Relaxed structures: Nb6V

Biaxial strain was applied to Nb6V in the (0001) plane. Positive strain is tensile. Indices refer to the conventional cell of the ordered crystal (R-3). On the cubic axes of the simpler crystal in which Nb and V aren't told apart, (0001) is of the type {111}. The atoms and the rest of the lattice relaxed, so that the only stress is the imposed one.

Nb6V (R-3), -0.75% biaxial strain in the (0001) plane, relaxed in r2SCAN (VASP):
{"group": "R-3", "cell": {"a": 12.104, "c": 2.859}, "sites": [["Nb", "18f", 0.0476, 0.8133, 0.6658], ["V", "3a", 0, 0, 0]]}

Nb6V (R-3), -0.75% biaxial strain in the (0001) plane, relaxed in PBEsol (VASP):
{"group": "R-3", "cell": {"a": 11.988, "c": 2.833}, "sites": [["Nb", "18f", 0.0472, 0.8128, 0.6659], ["V", "3a", 0, 0, 0]]}

Nb6V (R-3), +0.75% biaxial strain in the (0001) plane, relaxed in r2SCAN (VASP):
{"group": "R-3", "cell": {"a": 12.287, "c": 2.799}, "sites": [["Nb", "18f", 0.0475, 0.8132, 0.666], ["V", "3a", 0, 0, 0]]}

Nb6V (R-3), +0.75% biaxial strain in the (0001) plane, relaxed in PBEsol (VASP):
{"group": "R-3", "cell": {"a": 12.169, "c": 2.775}, "sites": [["Nb", "18f", 0.0472, 0.8127, 0.6661], ["V", "3a", 0, 0, 0]]}

Nb6V (R-3), +1.5% biaxial strain in the (0001) plane, relaxed in r2SCAN (VASP):
{"group": "R-3", "cell": {"a": 12.379, "c": 2.764}, "sites": [["Nb", "18f", 0.0475, 0.8131, 0.6662], ["V", "3a", 0, 0, 0]]}

Nb6V (R-3), +1.5% biaxial strain in the (0001) plane, relaxed in PBEsol (VASP):
{"group": "R-3", "cell": {"a": 12.26, "c": 2.745}, "sites": [["Nb", "18f", 0.0472, 0.8127, 0.6662], ["V", "3a", 0, 0, 0]]}

Nb6V (R-3), +1.5% biaxial strain in the (0001) plane, other dimensions held, relaxed in r2SCAN (VASP):
{"group": "R-3", "cell": {"a": 12.379, "c": 2.829}, "sites": [["Nb", "18f", 0.0477, 0.8135, 0.6662], ["V", "3a", 0, 0, 0]]}

Nb6V (R-3), +1.5% biaxial strain in the (0001) plane, other dimensions held, relaxed in PBEsol (VASP):
{"group": "R-3", "cell": {"a": 12.26, "c": 2.804}, "sites": [["Nb", "18f", 0.0474, 0.8129, 0.6663], ["V", "3a", 0, 0, 0]]}
